Relaxed point defects in Y2O3 (Ia-3)

Each is one defect in a periodic cell, named by the atoms that it adds and removes. Nearby atoms may have rearranged, and its site needn't be the most stable one. Unless it was free, the lattice is the bulk crystal's, which may come from another functional.

One O vacancy (O47Y32, charge -2, atomic moments summing to 1.1 μB), relaxed in r2SCAN:
79
Lattice="0 0 -10.6104 0 10.6104 0 10.6104 0 0" pbc="T T T"
Y 7.948 2.309 -10.592
Y -0.001 5.3 -10.586
O 3.783 1.391 -9.572
O 6.78 3.94 -9.566
O 1.498 6.683 -9.558
O 9.128 9.226 -9.572
O 9.566 1.491 -9.228
O 1.037 3.793 -9.222
O 3.91 4.312 -9.238
O 6.35 6.801 -9.249
O 4.262 9.127 -9.241
O 6.666 1.043 -9.114
O 9.231 6.358 -9.099
O 1.378 9.565 -9.104
Y 5.226 2.725 -8.254
Y 0.019 7.939 -8.28
Y 8.282 10.601 -7.972
Y 2.999 0.001 -7.942
Y 2.362 5.244 -7.911
Y 7.636 5.284 -7.947
Y 10.604 2.649 -7.6
Y 5.309 7.959 -7.627
O 1.392 1.065 -6.751
O 9.249 4.256 -6.772
O 3.92 6.432 -6.822
O 6.687 9.541 -6.801
O 4.339 1.373 -6.719
O 6.448 3.771 -6.693
O 1.055 6.79 -6.66
O 9.546 9.096 -6.687
O 9.093 1.354 -6.411
O 1.423 3.936 -6.382
O 6.795 6.66 -6.382
O 3.807 9.225 -6.348
Y 2.761 2.451 -5.417
Y 5.256 5.226 -5.399
Y 10.557 0.016 -5.298
Y 8.005 2.963 -5.262
Y 2.65 7.635 -5.304
Y 7.955 8.257 -5.309
Y 5.305 10.586 -5.302
Y 0.049 5.248 -5.233
O 6.778 1.359 -4.271
O 1.483 9.294 -4.26
O 3.897 3.932 -4.223
O 9.119 6.672 -4.249
O 4.25 6.785 -3.952
O 9.509 3.877 -3.881
O 6.358 9.094 -3.929
O 3.926 1.034 -3.837
O 6.686 4.247 -3.817
O 1.385 6.413 -3.792
O 9.204 9.484 -3.821
Y 5.312 2.647 -3.008
Y 10.606 7.965 -2.988
Y 2.336 0.018 -2.662
Y 7.665 0.025 -2.679
Y 2.96 5.241 -2.694
Y 8.281 5.315 -2.657
Y 10.597 2.672 -2.353
Y 5.293 7.95 -2.334
O 6.676 6.376 -1.509
O 3.928 9.576 -1.5
O 9.206 1.029 -1.414
O 6.352 1.499 -1.381
O 4.264 3.799 -1.398
O 1.363 4.311 -1.421
O 9.563 6.811 -1.363
O 1.052 9.12 -1.371
O 1.477 1.386 -1.087
O 3.802 6.688 -1.063
O 9.093 3.939 -1.026
O 6.798 9.244 -1.045
Y 0.002 0.012 -0.001
Y 5.308 0.025 0
Y 2.634 3.014 -0.025
Y 5.301 5.309 -0.038
Y 7.954 7.625 -0.002
Y 2.65 8.289 -0.001

One O vacancy (O47Y32, charge -4), loosely relaxed in r2SCAN:
79
Lattice="0 0 -10.6104 0 10.6104 0 10.6104 0 0" pbc="T T T"
Y 0 0.006 -10.591
Y 7.934 2.302 -10.568
Y 0.012 5.299 -10.579
O 3.785 1.403 -9.589
O 6.77 3.952 -9.565
O 1.494 6.696 -9.578
O 9.139 9.21 -9.559
O 3.895 4.355 -9.313
O 6.352 6.806 -9.264
O 4.265 9.134 -9.252
O 9.568 1.49 -9.213
O 1.033 3.791 -9.216
O 6.68 1.009 -9.128
O 9.234 6.355 -9.092
O 1.384 9.558 -9.092
Y 0.033 7.924 -8.263
Y 5.164 2.786 -8.214
Y 8.279 10.59 -7.969
Y 3.001 0.015 -7.948
Y 2.41 5.181 -7.862
Y 7.649 5.261 -7.936
Y 10.607 2.647 -7.59
Y 5.309 7.96 -7.641
O 9.258 4.253 -6.76
O 3.919 6.483 -6.828
O 6.683 9.523 -6.805
O 1.401 1.072 -6.742
O 4.368 1.327 -6.739
O 6.501 3.746 -6.693
O 9.528 9.075 -6.686
O 1.065 6.791 -6.646
O 9.092 1.346 -6.449
O 1.378 3.936 -6.365
O 6.795 6.648 -6.413
O 3.792 9.229 -6.36
Y 2.798 2.472 -5.467
Y 5.227 5.174 -5.458
Y 10.522 0.057 -5.254
Y 2.648 7.653 -5.303
Y 7.95 8.232 -5.314
Y 5.294 10.57 -5.306
Y 8.057 2.923 -5.197
Y 0.059 5.247 -5.216
O 6.715 1.358 -4.311
O 3.912 3.933 -4.202
O 9.111 6.67 -4.244
O 1.475 9.311 -4.243
O 4.236 6.799 -3.958
O 9.53 3.938 -3.859
O 6.365 9.091 -3.941
O 3.935 1.004 -3.84
O 6.701 4.218 -3.799
O 1.386 6.43 -3.785
O 9.194 9.422 -3.824
Y 5.305 2.638 -3.02
Y 10.608 7.967 -2.981
Y 2.32 0.059 -2.671
Y 7.728 0.092 -2.742
Y 2.958 5.228 -2.705
Y 8.276 5.314 -2.655
Y 10.541 2.624 -2.354
Y 5.296 7.971 -2.349
O 6.678 6.397 -1.521
O 3.925 9.59 -1.508
O 6.36 1.512 -1.392
O 4.272 3.801 -1.41
O 1.367 4.332 -1.41
O 9.563 6.812 -1.355
O 1.048 9.123 -1.36
O 9.186 1.002 -1.328
O 1.451 1.385 -1.053
O 3.813 6.704 -1.071
O 9.073 3.943 -1.006
O 6.809 9.251 -1.045
Y 5.307 5.313 -0.06
Y 5.324 0.036 -0.011
Y 2.626 3.025 -0.038
Y 7.955 7.635 -0.006
Y 2.652 8.29 -0.006

One O vacancy (O47Y32, charge -3, atomic moments summing to 0.6 μB), loosely relaxed in r2SCAN:
79
Lattice="0 0 -10.6104 0 10.6104 0 10.6104 0 0" pbc="T T T"
Y 2.648 8.276 -10.604
Y 8.016 2.364 -10.496
Y 10.526 5.208 -10.509
O 3.784 1.39 -9.577
O 6.665 3.929 -9.611
O 9.128 9.217 -9.581
O 1.485 6.666 -9.548
O 3.896 4.329 -9.255
O 6.348 6.791 -9.265
O 9.627 1.377 -9.208
O 1.116 3.77 -9.21
O 4.273 9.123 -9.244
O 6.68 1.049 -9.093
O 9.218 6.433 -9.084
O 1.393 9.548 -9.111
Y 5.209 2.737 -8.264
Y 0.021 7.943 -8.28
Y 7.687 5.195 -8.017
Y 8.295 10.591 -7.973
Y 2.988 0.002 -7.945
Y 2.367 5.241 -7.911
Y 10.513 2.726 -7.652
Y 5.33 7.941 -7.634
O 1.379 1.071 -6.758
O 3.926 6.433 -6.821
O 6.686 9.533 -6.802
O 4.33 1.367 -6.725
O 6.457 3.748 -6.701
O 9.232 4.313 -6.656
O 1.063 6.809 -6.655
O 9.55 9.106 -6.678
O 9.068 1.376 -6.428
O 1.402 3.952 -6.366
O 6.81 6.649 -6.389
O 3.809 9.224 -6.353
Y 2.756 2.459 -5.456
Y 5.276 5.225 -5.415
Y 10.539 0.058 -5.293
Y 2.655 7.643 -5.304
Y 7.953 8.257 -5.313
Y 5.305 10.589 -5.311
Y 8.024 2.967 -5.229
Y 0.027 5.288 -5.241
O 6.75 1.367 -4.272
O 1.476 9.298 -4.267
O 3.865 3.939 -4.235
O 9.12 6.694 -4.239
O 4.259 6.793 -3.956
O 9.54 3.914 -3.871
O 6.356 9.106 -3.933
O 3.915 1.036 -3.85
O 6.676 4.252 -3.817
O 1.39 6.413 -3.787
O 9.2 9.482 -3.806
Y 5.303 2.649 -3.006
Y 10.6 7.962 -2.975
Y 2.334 0.017 -2.668
Y 7.678 0.068 -2.675
Y 2.955 5.261 -2.676
Y 8.278 5.325 -2.657
Y 10.56 2.642 -2.354
Y 5.296 7.97 -2.339
O 6.663 6.391 -1.521
O 3.934 9.588 -1.495
O 9.208 1.031 -1.374
O 6.351 1.525 -1.373
O 4.246 3.813 -1.416
O 1.337 4.295 -1.43
O 9.552 6.799 -1.351
O 1.069 9.102 -1.377
O 1.48 1.372 -1.093
O 9.061 3.929 -1.099
O 3.792 6.701 -1.082
O 6.807 9.261 -1.05
Y 5.331 0.046 0
Y 2.632 3.011 -0.038
Y 5.286 5.317 -0.047
Y 7.954 7.633 -0.003
Y 0.008 10.598 -0.002

One O vacancy (O47Y32, charge -1, atomic moments summing to 0.5 μB), loosely relaxed in r2SCAN:
79
Lattice="0 0 -10.6104 0 10.6104 0 10.6104 0 0" pbc="T T T"
Y 10.598 5.301 -10.606
O 3.799 1.381 -9.578
O 6.794 3.932 -9.567
O 1.483 6.695 -9.567
O 9.121 9.227 -9.574
O 9.574 1.496 -9.23
O 1.036 3.813 -9.229
O 6.341 6.794 -9.234
O 4.26 9.125 -9.235
O 6.676 1.046 -9.131
O 3.922 4.267 -9.129
O 9.224 6.354 -9.102
O 1.377 9.572 -9.104
Y 5.306 2.658 -8.305
Y 10.606 7.961 -8.292
Y 2.311 5.319 -7.969
Y 8.286 10.601 -7.977
Y 2.986 0.012 -7.947
Y 7.623 5.287 -7.947
Y 0.003 2.645 -7.608
Y 5.299 7.955 -7.621
O 9.253 4.253 -6.778
O 3.928 6.351 -6.797
O 6.668 9.556 -6.813
O 1.374 1.06 -6.738
O 4.283 1.473 -6.708
O 6.366 3.797 -6.68
O 1.05 6.809 -6.678
O 9.533 9.108 -6.691
O 9.084 1.364 -6.423
O 1.525 3.942 -6.393
O 6.802 6.677 -6.366
O 3.8 9.228 -6.359
Y 10.53 0.013 -5.291
Y 2.688 2.39 -5.332
Y 8.011 2.959 -5.254
Y 0.037 5.274 -5.269
Y 5.335 5.307 -5.306
Y 2.649 7.629 -5.303
Y 7.952 8.282 -5.308
Y 5.293 10.607 -5.313
O 6.748 1.379 -4.286
O 3.877 3.94 -4.297
O 9.124 6.678 -4.269
O 1.478 9.285 -4.257
O 9.537 3.896 -3.896
O 4.264 6.803 -3.933
O 6.342 9.116 -3.936
O 3.909 1.032 -3.827
O 6.691 4.26 -3.799
O 1.391 6.384 -3.81
O 9.203 9.481 -3.814
Y 5.3 2.648 -3.011
Y 10.609 7.96 -2.993
Y 7.664 0.043 -2.695
Y 2.97 5.261 -2.679
Y 8.299 5.323 -2.653
Y 2.329 10.608 -2.643
Y 10.583 2.655 -2.354
Y 5.307 7.963 -2.316
O 6.672 6.362 -1.493
O 3.929 9.571 -1.493
O 9.212 1.031 -1.419
O 6.348 1.505 -1.391
O 4.258 3.808 -1.387
O 1.369 4.308 -1.441
O 9.559 6.811 -1.37
O 1.05 9.113 -1.37
O 1.476 1.384 -1.078
O 6.805 9.243 -1.05
O 9.104 3.933 -1.043
O 3.8 6.681 -1.049
Y 5.312 0.009 -0.015
Y 10.607 0.007 -0.004
Y 7.964 2.308 -0.002
Y 2.631 3.004 -0.018
Y 5.297 5.306 -0.013
Y 7.95 7.621 0
Y 2.65 8.3 0
